Relaxed surfaces of In3Te4 (R-3m)

Miller indices refer to the conventional cell with roughly a = 4.3 Å, c = 40.6 Å. A slab's termination, or an adsorbate's site, needn't be the most stable one. Unless it was free, the lattice is the bulk crystal's, which may come from another functional.

A (0001) slab (In3Te4), relaxed in r2SCAN+rVV10:
7
Lattice="4.2791 0 0 -2.1396 3.7058 0 0 0 24.8319" pbc="T T F"
Te 0 0 7.152
In 0 2.471 8.601
Te 2.14 1.235 10.669
In 0 0 12.416
Te 0 2.471 14.163
In 2.14 1.235 16.231
Te 0 0 17.68
